Relaxed structures from a DFT study of the aqueous equilibrium [GeF(OH)4]⁻ + H2O ⇌ [GeF(OH)5]²⁻ + H⁺

They can include metastable forms and fragments. Learned potentials proposed many of the starting structures.

A dissolved species (1 F, 1 Ge, 5 H and 5 O atoms, charge -2, singlet), relaxed in B3LYP-D4 in a continuum of water:
12
pbc="F F F"
Ge 0.1 0.129 -0.028
F 1.694 0.882 -0.777
O -1.515 -0.72 0.534
O -0.474 1.874 0.482
O 0.892 0.058 1.702
O 0.893 -1.563 -0.472
O -0.713 0.319 -1.743
H -1.468 -0.821 1.495
H -0.987 2.223 -0.26
H 1.393 -0.769 1.739
H 0.208 -2.23 -0.323
H -0.022 0.617 -2.35

A dissolved species (1 F, 1 Ge, 5 H and 5 O atoms, charge -2, singlet), relaxed in B3LYP-D4 in a continuum of water:
12
pbc="F F F"
Ge 0.01 0.329 -0.061
F 1.014 1.915 -0.348
O 0.679 0.249 1.734
O 1.551 -0.622 -0.698
O -0.682 0.45 -1.834
O -0.995 -1.284 0.203
O -1.407 1.438 0.544
H 1.537 -0.197 1.69
H 1.326 -1.563 -0.675
H -0.051 -0.001 -2.414
H -0.827 -1.572 1.112
H -2.154 0.857 0.747

A dissolved species (1 F, 1 Ge, 5 H and 5 O atoms, charge -2, singlet), relaxed in B3LYP-D4 in a continuum of water:
12
pbc="F F F"
Ge 0.103 0.288 -0.02
F 1.092 1.866 -0.391
O 0.781 0.218 1.759
O 1.653 -0.647 -0.663
O -0.638 0.472 -1.771
O -0.856 -1.366 0.162
O -1.299 1.341 0.727
H 1.637 -0.231 1.708
H 1.414 -1.585 -0.674
H -1.224 -0.284 -1.916
H -0.777 -1.649 1.084
H -1.886 1.579 -0.004

A dissolved species with 12 outer waters (1 F, 1 Ge, 29 H and 17 O atoms, charge -2, singlet), relaxed in B3LYP-D4 in a continuum of water:
48
pbc="F F F"
Ge -0.316 -0.284 -0.421
F 1.422 -0.673 0.251
O -0.751 -2.113 -0.099
O 0.469 -0.697 -2.123
O 0.213 1.532 -0.678
O -0.948 0.086 1.32
O -1.998 0.054 -1.242
H -0.273 -2.692 -0.719
H -0.142 -0.413 -2.819
H -0.279 2.104 -0.06
H -1.273 1.001 1.365
H -2.655 -0.574 -0.899
O -2.868 2.563 -1.504
H -2.159 2.893 -2.092
H -2.615 1.6 -1.398
O 2.921 -0.272 2.403
H 2.394 -0.455 1.591
H 3.308 0.615 2.224
O 0.353 -0.58 3.553
H -0.128 -0.265 2.736
H 1.297 -0.44 3.327
O -1.753 2.899 0.975
H -2.232 2.932 0.108
H -1.583 3.819 1.223
O -3.429 -2.438 -0.021
H -2.44 -2.407 -0.104
H -3.559 -2.485 0.95
O 2.801 2.196 -0.891
H 1.835 1.998 -0.749
H 3.072 1.463 -1.488
O 3.894 2.223 1.593
H 3.545 2.206 0.662
H 4.858 2.25 1.5
O 3.045 -0.04 -2.563
H 3.124 0.178 -3.504
H 2.084 -0.272 -2.433
O -0.406 2.779 -2.97
H 0.153 3.568 -3.004
H -0.117 2.294 -2.147
O -3.326 -2.613 2.822
H -3.705 -3.425 3.191
H -2.35 -2.789 2.763
O -0.634 -2.993 2.464
H -0.212 -2.25 2.95
H -0.623 -2.691 1.516
O 0.902 -3.338 -2.277
H 0.775 -2.352 -2.333
H 0.307 -3.704 -2.948
